Relaxed structures from a DFT study of interstitial O in amorphous In-Zn oxide (In:Zn = 5:1)

They can include metastable forms and reference structures, such as a clean host or a free molecule. Learned potentials proposed many of the starting structures, and made any amorphous part.

A periodic cell (In60O103Zn12), relaxed in r2SCAN:
175
Lattice="13.3101 0 0 0 13.3101 0 0 0 13.3101" pbc="T T T"
O 4.226 7.246 0.028
O 12.421 5.482 0.094
O 12.121 12.643 0.101
In 2.617 8.781 0.229
In 12.806 10.528 0.331
O 5.803 3.989 0.435
O 6.7 0.177 0.462
In 5.541 1.896 0.516
O 2.974 12.686 0.503
In 9.857 2.506 0.562
O 3.492 2.266 0.745
In 7.782 5.053 0.76
Zn 11.052 6.7 0.833
O 8.041 8.814 0.839
O 0.284 1.888 0.91
In 5.819 8.478 0.87
O 9.69 11.978 0.912
In 13.248 3.913 1.097
In 3.33 5.624 1.21
O 7.968 3.063 1.446
O 1.217 10.037 1.367
In 2.041 0.973 1.478
O 4.086 9.563 1.592
In 9.601 10.089 1.716
O 9.408 6.015 1.854
O 6.591 6.367 1.899
In 8.119 13.035 1.888
O 11.245 3.442 1.993
In 3.028 11.318 2.056
In 11.424 12.821 2.061
O 9.926 1.016 2.164
O 2.483 7.365 2.183
O 11.889 10.793 2.345
O 5.429 1.827 2.69
O 1.039 4.685 2.695
O 11.979 6.715 2.684
O 7.85 11.144 2.68
O 1.298 12.489 2.703
In 8.117 7.61 2.75
O 4.144 4.893 2.936
O 6.116 8.678 3.03
In 0.747 6.744 3.172
O 9.782 8.731 3.225
In 10.668 5.013 3.305
In 7.513 2.725 3.406
In 0.377 10.441 3.433
O 2.104 1.896 3.452
In 3.909 8.498 3.543
O 4.54 11.868 3.481
In 3.973 2.988 3.648
O 12.185 0.426 3.79
O 7.579 0.677 3.756
In 10.924 2.113 3.815
In 5.936 5.683 3.774
O 2.427 10.034 3.869
In 6.386 10.565 3.998
In 5.441 0.282 4.128
O 9.304 3.505 4.231
O 0.004 8.536 4.332
In 0.901 3.508 4.437
In 11.304 7.974 4.407
In 0.862 0.153 4.484
O 6.184 3.786 4.59
O 12.163 3.788 4.567
O 7.608 6.756 4.642
O 4.698 6.946 4.896
O 1.683 6.397 5.021
O 9.715 11.759 5.006
O 10.708 6.028 5.159
O 13.162 11.555 5.234
O 4.783 9.662 5.292
O 4.621 1.705 5.442
O 2.777 3.704 5.437
In 3.352 11.165 5.431
O 6.405 12.277 5.445
O 10.161 1.131 5.553
O 2.512 13.015 5.64
In 8.337 13.28 5.659
Zn 6.219 8.007 5.75
O 7.281 9.694 5.84
In 11.412 12.656 5.777
O 0.586 1.853 5.871
In 3.45 5.604 6.043
O 10.075 8.446 6.064
Zn 9.309 2.97 6.213
In 1.418 8.063 6.213
Zn 11.876 4.824 6.312
In 8.953 6.555 6.302
In 2.676 1.68 6.363
In 9.209 10.325 6.4
In 5.933 2.897 6.619
O 7.729 1.801 6.664
O 1.939 10.075 6.699
Zn 13.229 10.441 6.95
O 8.282 4.674 7.116
O 5.081 4.703 7.163
O 12.929 8.309 7.215
In 6.227 10.992 7.179
O 10.93 3.346 7.261
O 2.98 7.134 7.321
Zn 12.427 1.944 7.378
O 7.182 7.298 7.396
O 11.29 10.758 7.445
O 4.332 11.809 7.535
O 8.168 11.98 7.473
O 12.018 0.077 7.619
O 13.283 5.052 7.612
In 10.95 8.662 8.044
O 10.687 6.493 8.11
O 3.165 1.424 8.273
In 6.524 5.545 8.466
O 9.046 9.487 8.461
In 2.524 10.99 8.516
Zn 7.749 1.398 8.633
O 5.816 1.776 8.613
In 9.751 4.604 8.687
In 12.952 6.733 8.768
In 4.602 0.057 8.99
O 0.177 2.159 9.034
O 0.428 10.872 8.95
Zn 12.979 3.933 9.231
In 7.362 8.388 9.225
O 6.555 10.34 9.231
In 11.963 12.053 9.212
In 3.44 7.535 9.27
O 3.702 9.583 9.431
In 8.554 11.355 9.539
O 8.619 2.878 9.634
O 1.33 7.7 9.604
O 5.609 7.229 9.699
O 8.293 5.699 9.813
O 8.541 0.166 9.874
In 1.86 1.396 9.876
O 11.999 8.455 9.939
O 2.755 12.57 9.906
O 11.104 3.755 10.033
Zn 4.979 2.748 10.176
O 5.792 4.492 10.171
O 13.084 5.431 10.539
O 10.589 10.987 10.501
In 10.181 1.858 10.631
In 0.592 9.325 10.599
O 5.529 12.54 10.683
O 11.542 0.246 10.755
O 3.204 2.685 10.785
O 3.219 6.129 10.804
In 4.955 10.476 10.888
O 8.552 8.598 11
In 7.539 3.897 11.173
In 10.602 8.866 11.394
Zn 8.625 6.692 11.487
In 5.133 6.16 11.587
In 7.227 0.163 11.684
O 6.322 2.116 11.686
In 1.323 6.187 11.678
O 8.236 11.52 11.73
O 1.323 0.678 11.751
In 11.293 4.853 11.793
O 0.312 10.985 11.775
In 2.176 12.084 11.959
O 3.164 10.271 12.064
O 10.433 6.829 12.194
O 5.959 9.301 12.249
In 10.239 12.328 12.181
O 7.083 5.96 12.319
O 9.273 0.983 12.403
In 12.781 1.063 12.413
O 11.495 2.682 12.443
O 0.984 8.099 12.413
Zn 7.793 9.783 12.425
Zn 2.985 3.301 12.521
O 9.181 4.147 12.529
O 4.642 4.566 13.066
O 1.845 4.772 13.212
O 10.991 9.537 13.305

A periodic cell (In60O103Zn12), relaxed in HSE06:
175
Lattice="13.3101 0 0 0 13.3101 0 0 0 13.3101" pbc="T T T"
O 4.248 7.269 0.039
O 12.406 5.44 0.104
O 12.1 12.659 0.106
In 2.612 8.805 0.222
In 12.789 10.547 0.34
O 5.797 3.989 0.417
O 6.713 0.194 0.461
In 5.556 1.901 0.519
O 2.914 12.669 0.5
In 9.852 2.499 0.566
O 3.514 2.217 0.7
In 7.78 5.042 0.76
Zn 11.043 6.655 0.848
O 8.018 8.824 0.838
O 0.338 1.926 0.85
In 5.801 8.538 0.869
O 9.678 11.975 0.92
In 13.255 3.917 1.131
In 3.362 5.661 1.211
O 1.193 10.033 1.366
In 2.05 0.979 1.477
O 7.977 3.067 1.457
O 4.056 9.577 1.595
In 9.568 10.089 1.703
O 9.408 5.989 1.867
O 6.611 6.332 1.925
In 8.111 13.03 1.89
O 11.252 3.419 2.005
In 3.006 11.328 2.065
In 11.402 12.815 2.063
O 9.918 1.008 2.163
O 2.485 7.362 2.203
O 11.891 10.807 2.343
O 5.421 1.831 2.694
O 1.008 4.692 2.735
O 11.987 6.682 2.699
In 8.106 7.597 2.735
O 7.834 11.15 2.689
O 1.299 12.505 2.706
O 4.156 4.884 2.921
O 6.102 8.682 3.008
In 0.752 6.751 3.203
O 9.78 8.709 3.178
In 10.677 4.99 3.314
O 2.118 1.915 3.432
In 7.522 2.721 3.406
In 0.363 10.428 3.433
In 3.893 8.501 3.54
O 4.544 11.88 3.462
In 3.976 2.996 3.648
O 12.182 0.421 3.777
O 7.57 0.68 3.751
In 10.922 2.097 3.819
In 5.938 5.678 3.782
O 2.409 10.048 3.862
In 6.363 10.568 3.992
In 5.435 0.286 4.121
O 9.314 3.484 4.23
O 13.276 8.535 4.319
In 0.903 3.476 4.436
In 11.281 7.961 4.382
In 0.853 0.132 4.486
O 6.207 3.787 4.583
O 12.169 3.763 4.581
O 7.605 6.775 4.642
O 4.703 6.939 4.891
O 1.725 6.46 5.032
O 9.706 11.75 5.036
O 10.697 6.024 5.154
O 4.759 9.661 5.243
O 13.156 11.56 5.232
O 4.624 1.716 5.431
O 2.773 3.714 5.438
In 3.34 11.156 5.424
O 6.4 12.287 5.435
O 10.157 1.109 5.546
O 2.534 13.014 5.599
Zn 6.227 8.005 5.742
In 8.331 13.279 5.651
In 11.402 12.64 5.784
O 0.611 1.826 5.855
O 7.249 9.714 5.853
In 3.464 5.607 6.048
O 10.067 8.445 6.051
Zn 9.318 2.962 6.217
In 2.688 1.665 6.348
Zn 11.873 4.819 6.317
In 8.949 6.556 6.293
In 1.433 8.054 6.277
In 9.189 10.314 6.407
In 5.936 2.893 6.61
O 7.726 1.802 6.663
O 1.949 10.072 6.712
Zn 13.23 10.441 6.96
O 8.31 4.691 7.123
O 5.114 4.702 7.155
O 12.938 8.316 7.233
In 6.237 11.03 7.185
O 10.936 3.34 7.271
O 3.001 7.112 7.349
Zn 12.44 1.921 7.389
O 7.194 7.297 7.405
O 11.29 10.747 7.45
O 4.337 11.802 7.54
O 8.167 11.983 7.467
O 12.019 0.056 7.614
O 13.272 5.089 7.623
In 10.948 8.662 8.032
O 10.694 6.508 8.13
O 3.144 1.388 8.256
In 6.539 5.55 8.473
O 9.048 9.493 8.456
In 2.529 10.979 8.528
Zn 7.735 1.405 8.643
O 5.796 1.767 8.606
In 9.766 4.607 8.687
In 12.942 6.747 8.794
In 4.59 0.051 8.99
O 0.204 2.188 9.017
O 0.432 10.881 8.965
Zn 12.985 3.954 9.227
In 7.356 8.409 9.211
O 6.563 10.351 9.225
In 11.957 12.046 9.212
In 3.45 7.546 9.286
O 3.715 9.585 9.437
In 8.551 11.363 9.538
O 8.645 2.863 9.641
O 1.333 7.722 9.591
O 5.629 7.23 9.705
O 8.303 5.66 9.819
O 8.502 0.151 9.877
In 1.864 1.41 9.868
O 11.987 8.467 9.944
O 2.766 12.555 9.904
O 11.109 3.774 10.044
Zn 4.985 2.755 10.183
O 5.81 4.495 10.173
O 10.577 11.002 10.493
O 13.107 5.443 10.556
In 0.577 9.317 10.605
O 11.526 0.249 10.747
In 10.189 1.869 10.657
O 5.523 12.543 10.678
O 3.201 2.687 10.785
O 3.244 6.158 10.816
In 4.943 10.5 10.892
O 8.555 8.582 10.984
In 7.554 3.888 11.163
In 10.595 8.865 11.394
Zn 8.636 6.676 11.476
In 5.156 6.157 11.591
In 7.223 0.16 11.68
O 1.275 0.641 11.688
O 6.339 2.117 11.684
In 1.353 6.181 11.681
O 8.239 11.522 11.73
In 11.3 4.849 11.797
O 0.313 10.957 11.794
In 2.156 12.079 11.947
O 3.161 10.285 12.061
O 10.444 6.825 12.196
In 10.226 12.329 12.181
O 7.094 5.95 12.322
O 5.944 9.351 12.26
O 9.272 0.977 12.403
In 12.774 1.06 12.411
O 11.473 2.66 12.437
O 1.019 8.083 12.4
Zn 7.788 9.774 12.399
Zn 2.995 3.314 12.53
O 9.178 4.136 12.533
O 4.662 4.577 13.082
O 1.877 4.805 13.232
O 10.971 9.585 13.278

A periodic cell (In60O103Zn12, charge -1, net moment 1 μB), relaxed in r2SCAN:
175
Lattice="13.3101 0 0 0 13.3101 0 0 0 13.3101" pbc="T T T"
O 12.512 5.503 0.034
O 4.314 7.159 0.009
O 10.994 9.422 0.053
O 12.069 12.628 0.082
In 2.516 8.659 0.247
In 12.779 10.497 0.354
O 6.654 0.368 0.486
In 5.602 2.264 0.508
In 9.818 2.506 0.519
O 2.914 12.609 0.503
In 7.94 5.172 0.74
O 3.498 2.211 0.821
Zn 11.16 6.817 0.805
In 5.752 8.441 0.942
O 8.029 8.819 0.874
O 9.655 11.991 0.897
O 0.229 1.811 0.953
In 13.279 3.87 1.096
In 3.387 5.472 1.101
O 7.682 3.16 1.297
O 1.179 10.016 1.395
In 2.031 0.933 1.497
O 2.02 7.022 1.525
O 3.944 9.331 1.748
In 9.615 10.114 1.744
O 9.479 6.091 1.829
O 11.196 3.479 1.893
O 6.651 6.351 1.902
In 8.045 13.037 1.852
In 11.398 12.854 2.035
O 9.859 1.053 2.116
In 3.019 11.25 2.056
O 11.856 10.831 2.351
O 11.992 6.737 2.642
O 5.435 2 2.687
O 1.066 4.61 2.699
O 7.871 11.163 2.694
O 1.25 12.514 2.692
In 8.153 7.66 2.764
O 4.196 4.981 2.949
O 6.133 8.683 3.097
In 0.78 6.689 3.165
In 7.456 2.76 3.344
In 10.712 5.038 3.271
O 9.817 8.768 3.253
O 4.664 11.914 3.256
O 2.068 1.923 3.477
In 0.358 10.495 3.459
In 3.872 3.059 3.597
O 7.535 0.711 3.716
O 12.126 0.431 3.786
In 10.859 2.117 3.762
In 6.027 5.706 3.795
In 3.918 8.538 3.822
O 2.424 10.191 3.882
In 6.347 10.631 3.969
In 5.38 0.337 4.054
O 9.253 3.536 4.117
O -0.001 8.58 4.322
In 0.839 0.25 4.443
In 11.337 7.965 4.416
In 0.84 3.687 4.545
O 12.058 3.709 4.485
O 2.458 7.162 4.502
O 6.264 3.845 4.642
O 7.763 6.746 4.637
O 9.697 11.812 5.032
O 10.731 6.032 5.138
O 4.998 6.972 5.082
O 0.351 5.82 5.272
O 13.165 11.624 5.275
O 4.613 1.772 5.394
O 2.808 3.825 5.42
O 4.767 9.841 5.358
O 6.345 12.346 5.426
O 10.111 1.189 5.536
In 3.222 11.206 5.54
O 2.543 13.111 5.528
In 8.287 0.004 5.635
Zn 6.499 7.987 5.759
O 7.289 9.743 5.816
In 11.398 12.716 5.784
O 0.592 1.943 5.892
In 3.602 5.678 6.003
Zn 9.318 3.038 6.141
In 1.284 7.874 6.119
O 10.075 8.486 6.066
Zn 12.094 4.937 6.202
In 2.69 1.748 6.326
In 9.059 6.543 6.346
In 9.204 10.367 6.42
In 5.954 2.908 6.593
O 7.742 1.828 6.666
O 1.893 9.983 6.727
Zn 13.221 10.402 6.945
O 11.021 3.489 7.127
O 8.329 4.657 7.099
In 6.153 11.003 7.125
O 5.109 4.686 7.206
O 12.856 8.295 7.186
Zn 12.447 2.016 7.372
O 2.767 6.932 7.36
O 7.291 7.288 7.461
O 11.268 10.789 7.455
O 8.102 12.003 7.468
O 11.929 0.166 7.64
O 4.254 11.779 7.559
O 13.234 5.01 7.774
O 10.646 6.517 8.088
In 10.909 8.683 8.056
O 3.097 1.332 8.232
In 6.539 5.553 8.479
O 9.004 9.514 8.489
Zn 7.736 1.367 8.609
O 5.794 1.71 8.597
In 9.803 4.603 8.647
In 2.489 10.846 8.57
In 12.972 6.788 8.805
In 4.55 0.013 9.006
O 0.374 10.895 8.951
O 0.174 2.176 9.061
In 7.277 8.427 9.25
O 6.498 10.373 9.226
In 11.919 12.066 9.193
In 3.362 7.456 9.308
Zn 13.003 3.927 9.383
O 1.31 7.903 9.444
O 3.772 9.503 9.428
In 8.478 11.374 9.548
O 8.642 2.858 9.58
O 5.566 7.162 9.722
O 8.321 5.64 9.828
O 8.485 0.167 9.902
In 1.843 1.326 9.867
O 11.928 8.452 9.95
O 2.733 12.473 9.93
O 11.096 3.751 10.035
O 5.778 4.454 10.135
Zn 5.02 2.698 10.152
O 10.542 10.98 10.521
In 10.176 1.847 10.612
O 13.057 5.486 10.557
In 0.511 9.343 10.62
O 11.517 0.237 10.743
O 5.487 12.547 10.725
O 3.273 2.51 10.783
O 3.048 6.145 10.92
In 4.893 10.467 10.939
O 8.463 8.605 11.043
In 7.586 3.919 11.113
In 10.536 8.876 11.413
Zn 8.563 6.704 11.468
In 5.014 5.917 11.645
In 7.162 0.192 11.734
O 1.296 0.641 11.739
O 6.378 2.222 11.732
In 11.258 4.854 11.813
O 0.236 11.004 11.792
O 8.192 11.546 11.757
In 1.15 6.112 11.975
In 2.126 12.029 11.978
O 3.074 10.173 12.077
O 10.385 6.818 12.195
In 10.2 12.344 12.167
O 7.064 5.816 12.295
O 9.247 1.003 12.386
In 12.771 1.043 12.423
O 11.494 2.667 12.411
O 0.829 8.123 12.357
O 5.901 9.473 12.42
Zn 3.067 3.191 12.504
O 9.229 4.146 12.53
Zn 7.753 9.827 12.5
O 4.724 4.312 13.124
O 1.79 4.513 13.185

A periodic cell (In60O103Zn12, charge -1, net moment 1 μB), relaxed in HSE06:
175
Lattice="13.3101 0 0 0 13.3101 0 0 0 13.3101" pbc="T T T"
O 12.532 5.453 0.038
O 4.392 7.184 0.007
O 12.043 12.666 0.108
In 2.501 8.709 0.207
In 12.751 10.54 0.383
O 6.673 0.349 0.471
In 5.624 2.224 0.507
In 9.841 2.49 0.519
O 2.865 12.575 0.495
O 3.55 2.118 0.713
In 7.932 5.131 0.763
Zn 11.138 6.715 0.815
O 0.308 1.858 0.891
In 5.731 8.527 0.938
O 7.979 8.807 0.87
O 9.636 12.004 0.922
In 3.484 5.509 1.067
In 0.013 3.88 1.157
O 7.67 3.131 1.307
O 2.032 7.008 1.391
O 1.135 9.989 1.411
In 2.065 0.94 1.486
O 3.896 9.35 1.736
In 9.54 10.114 1.702
O 9.478 6.043 1.843
O 11.222 3.458 1.897
In 8.027 13.037 1.862
O 6.668 6.283 1.951
O 9.849 1.061 2.126
In 2.999 11.267 2.08
In 11.35 12.844 2.054
O 11.854 10.841 2.364
O 12.003 6.734 2.629
O 5.41 1.99 2.697
O 7.832 11.161 2.689
O 1.262 12.538 2.682
O 0.94 4.71 2.82
In 8.12 7.625 2.754
O 4.178 4.967 2.93
In 0.795 6.816 3.015
O 6.087 8.677 3.079
O 9.788 8.741 3.163
O 4.673 11.919 3.24
In 7.447 2.75 3.349
In 10.727 4.999 3.278
O 2.078 1.965 3.435
In 0.341 10.503 3.472
In 3.883 3.067 3.636
O 7.515 0.705 3.717
O 12.132 0.431 3.769
In 10.864 2.11 3.778
In 5.985 5.704 3.822
In 3.891 8.553 3.808
O 2.398 10.22 3.893
In 6.331 10.624 3.98
In 5.368 0.332 4.064
O 9.244 3.504 4.123
O 13.264 8.559 4.298
In 0.846 0.269 4.418
O 2.377 7.228 4.418
In 11.283 7.976 4.355
O 12.034 3.705 4.529
In 0.808 3.714 4.633
O 6.248 3.837 4.634
O 7.701 6.78 4.649
O 10.672 6.061 5.074
O 4.921 6.941 5.096
O 9.695 11.778 5.052
O 4.74 9.826 5.315
O 13.172 11.633 5.268
O 4.625 1.772 5.41
O 2.816 3.817 5.442
O 6.345 12.338 5.424
O 10.104 1.138 5.508
O 2.576 13.118 5.459
O 0.487 5.742 5.59
In 3.221 11.207 5.556
In 8.288 13.287 5.623
Zn 6.427 7.996 5.775
O 7.259 9.749 5.843
In 11.396 12.69 5.768
O 0.614 1.924 5.879
O 10.074 8.496 6.018
In 3.6 5.635 6.101
In 1.318 7.911 6.099
Zn 9.309 2.98 6.158
In 2.7 1.721 6.32
Zn 11.882 4.978 6.291
In 8.999 6.531 6.327
In 9.202 10.343 6.441
In 5.978 2.905 6.595
O 7.733 1.79 6.673
O 1.899 9.998 6.738
Zn 13.224 10.413 6.975
O 8.247 4.637 7.121
O 10.944 3.41 7.203
O 5.116 4.657 7.241
O 12.91 8.282 7.209
In 6.183 11.033 7.151
Zn 12.414 1.988 7.39
O 2.777 6.955 7.387
O 7.242 7.286 7.465
O 11.285 10.741 7.462
O 4.271 11.767 7.549
O 8.127 11.988 7.464
O 11.935 0.125 7.618
O 13.215 5.147 7.752
O 10.488 6.477 7.945
In 10.929 8.591 8.002
O 3.066 1.274 8.218
In 6.564 5.537 8.493
O 9.046 9.477 8.489
Zn 7.725 1.364 8.633
O 5.775 1.696 8.602
In 9.764 4.575 8.645
In 2.501 10.793 8.601
In 13.21 6.864 8.847
In 4.536 0 9.001
O 0.188 2.231 9.026
O 0.387 10.916 8.984
In 7.3 8.428 9.233
O 6.558 10.377 9.229
In 11.91 12.055 9.179
Zn 13.008 3.99 9.335
In 3.436 7.498 9.338
O 1.432 8.102 9.428
O 3.893 9.525 9.384
In 8.509 11.363 9.546
O 8.667 2.83 9.624
O 5.603 7.155 9.746
In 1.831 1.372 9.844
O 8.456 0.135 9.904
O 8.332 5.61 9.853
O 11.949 8.414 9.921
O 2.765 12.43 9.929
O 11.11 3.81 10.04
Zn 5.027 2.702 10.162
O 5.807 4.452 10.151
O 10.55 10.984 10.5
In 10.217 1.867 10.641
O 13.145 5.531 10.558
O 11.513 0.231 10.733
O 3.25 2.56 10.742
In 0.482 9.384 10.661
O 5.495 12.559 10.713
O 3.074 6.202 10.946
In 4.899 10.514 10.935
O 8.479 8.573 11.034
In 7.604 3.903 11.136
In 10.548 8.875 11.372
Zn 8.593 6.676 11.485
In 5.052 5.919 11.642
In 7.185 0.18 11.723
O 1.262 0.618 11.663
O 6.394 2.212 11.74
In 11.293 4.855 11.807
O 0.234 11.02 11.842
O 8.224 11.536 11.76
In 1.183 6.103 12.042
O 3.045 10.166 12.016
In 2.122 12.038 11.955
O 10.426 6.824 12.205
In 10.207 12.33 12.174
O 7.095 5.788 12.317
O 0.827 8.116 12.334
O 9.266 0.993 12.385
In 12.78 1.039 12.425
O 11.491 2.644 12.386
O 5.881 9.575 12.446
Zn 3.086 3.203 12.492
Zn 7.749 9.804 12.457
O 9.251 4.135 12.556
O 4.741 4.318 13.104
O 1.835 4.523 13.248
O 10.931 9.583 13.273

A periodic cell (In60O103Zn12, charge -1, net moment 1 μB), relaxed in HSE06:
175
Lattice="13.3101 0 0 0 13.3101 0 0 0 13.3101" pbc="T T T"
O 12.502 5.455 0.041
O 4.359 7.182 0.008
O 12.045 12.661 0.096
In 2.503 8.691 0.242
In 12.753 10.545 0.37
O 6.666 0.356 0.479
In 5.615 2.236 0.516
In 9.839 2.499 0.526
O 2.871 12.592 0.496
O 3.535 2.152 0.751
In 7.934 5.142 0.763
Zn 11.14 6.715 0.824
O 0.3 1.849 0.883
In 5.739 8.505 0.934
O 7.996 8.815 0.873
O 9.639 12.007 0.92
In 0 3.874 1.108
In 3.447 5.512 1.092
O 7.676 3.143 1.316
O 1.146 10.018 1.397
In 2.055 0.942 1.49
O 2.081 7.052 1.535
O 3.924 9.365 1.737
In 9.561 10.119 1.712
O 11.223 3.454 1.929
O 9.477 6.045 1.851
O 6.67 6.309 1.94
In 8.032 13.041 1.859
In 11.357 12.857 2.044
O 9.848 1.066 2.127
In 3.007 11.271 2.07
O 11.857 10.855 2.355
O 5.422 1.991 2.7
O 0.994 4.646 2.74
O 11.999 6.723 2.651
O 7.842 11.168 2.693
O 1.273 12.538 2.694
In 8.135 7.64 2.756
O 4.195 4.966 2.941
In 0.784 6.742 3.102
O 6.108 8.686 3.076
O 9.812 8.743 3.173
In 10.728 5.015 3.291
O 4.66 11.926 3.263
In 7.466 2.748 3.352
O 2.079 1.957 3.452
In 0.349 10.503 3.455
In 3.889 3.065 3.627
O 7.521 0.705 3.719
O 12.14 0.447 3.761
In 10.876 2.123 3.78
In 6.013 5.699 3.813
In 3.91 8.55 3.792
O 2.407 10.204 3.887
In 6.336 10.628 3.977
In 5.376 0.339 4.069
O 9.262 3.513 4.136
O 13.28 8.587 4.305
In 0.847 0.252 4.436
In 11.306 7.978 4.379
O 2.431 7.207 4.484
In 0.841 3.669 4.557
O 12.069 3.731 4.562
O 6.275 3.838 4.634
O 7.736 6.769 4.643
O 10.718 6.048 5.116
O 4.959 6.954 5.074
O 9.693 11.776 5.055
O 0.614 5.88 5.28
O 4.747 9.828 5.316
O 13.165 11.638 5.259
O 4.621 1.783 5.407
O 2.808 3.829 5.433
O 6.343 12.339 5.425
O 10.102 1.136 5.497
In 3.239 11.217 5.532
O 2.573 13.12 5.485
In 8.286 13.284 5.625
Zn 6.457 7.992 5.767
O 7.265 9.752 5.838
In 11.391 12.695 5.758
O 0.612 1.921 5.879
In 3.593 5.671 6.049
O 10.075 8.491 6.028
In 1.341 7.979 6.11
Zn 9.288 2.97 6.166
In 2.699 1.735 6.325
Zn 11.858 4.88 6.306
In 9.018 6.529 6.341
In 9.201 10.343 6.445
In 5.973 2.92 6.593
O 7.719 1.785 6.673
O 1.898 10.03 6.733
Zn 13.214 10.428 6.968
O 8.249 4.638 7.119
In 6.179 11.028 7.148
O 10.91 3.358 7.23
O 5.108 4.679 7.217
O 12.901 8.275 7.193
Zn 12.424 1.961 7.398
O 2.783 6.972 7.367
O 7.255 7.285 7.463
O 11.281 10.735 7.467
O 8.119 11.989 7.467
O 11.94 0.102 7.614
O 4.273 11.776 7.554
O 13.159 5.095 7.713
O 10.483 6.487 7.992
In 10.924 8.605 8.016
O 3.068 1.292 8.225
In 6.544 5.546 8.491
O 9.034 9.487 8.489
Zn 7.713 1.364 8.635
O 5.768 1.708 8.605
In 2.499 10.837 8.59
In 9.744 4.57 8.656
In 13.143 6.813 8.799
In 4.538 0.01 9.007
O 0.17 2.203 9.049
O 0.386 10.9 8.979
In 7.298 8.427 9.234
O 6.537 10.371 9.226
In 11.908 12.044 9.187
Zn 12.963 3.969 9.299
In 3.424 7.492 9.313
O 3.831 9.528 9.409
O 1.389 7.992 9.451
O 8.643 2.83 9.63
In 8.492 11.364 9.55
O 5.596 7.166 9.733
O 8.442 0.137 9.91
In 1.83 1.366 9.854
O 8.311 5.611 9.855
O 11.942 8.412 9.925
O 2.757 12.452 9.931
O 11.083 3.794 10.049
Zn 5.013 2.71 10.164
O 5.794 4.458 10.152
O 13.111 5.51 10.545
O 10.539 10.985 10.502
In 10.197 1.866 10.645
In 0.493 9.345 10.646
O 11.498 0.232 10.732
O 5.489 12.551 10.717
O 3.247 2.547 10.765
O 3.095 6.168 10.901
In 4.891 10.499 10.942
O 8.479 8.579 11.031
In 7.588 3.907 11.141
In 10.546 8.873 11.378
Zn 8.583 6.682 11.482
In 7.171 0.184 11.729
O 1.255 0.603 11.669
O 6.38 2.217 11.75
In 5.045 5.921 11.651
In 11.286 4.865 11.799
O 0.239 10.989 11.821
O 8.212 11.539 11.763
In 1.211 6.099 11.941
In 2.119 12.028 11.962
O 3.063 10.176 12.056
O 10.412 6.827 12.207
In 10.196 12.333 12.172
O 7.084 5.798 12.32
O 0.865 8.09 12.342
O 9.258 0.997 12.391
In 12.77 1.038 12.411
O 11.489 2.649 12.403
O 5.891 9.532 12.428
Zn 3.087 3.217 12.505
Zn 7.753 9.804 12.463
O 9.24 4.138 12.558
O 4.734 4.328 13.125
O 1.829 4.561 13.212
O 10.939 9.575 13.278
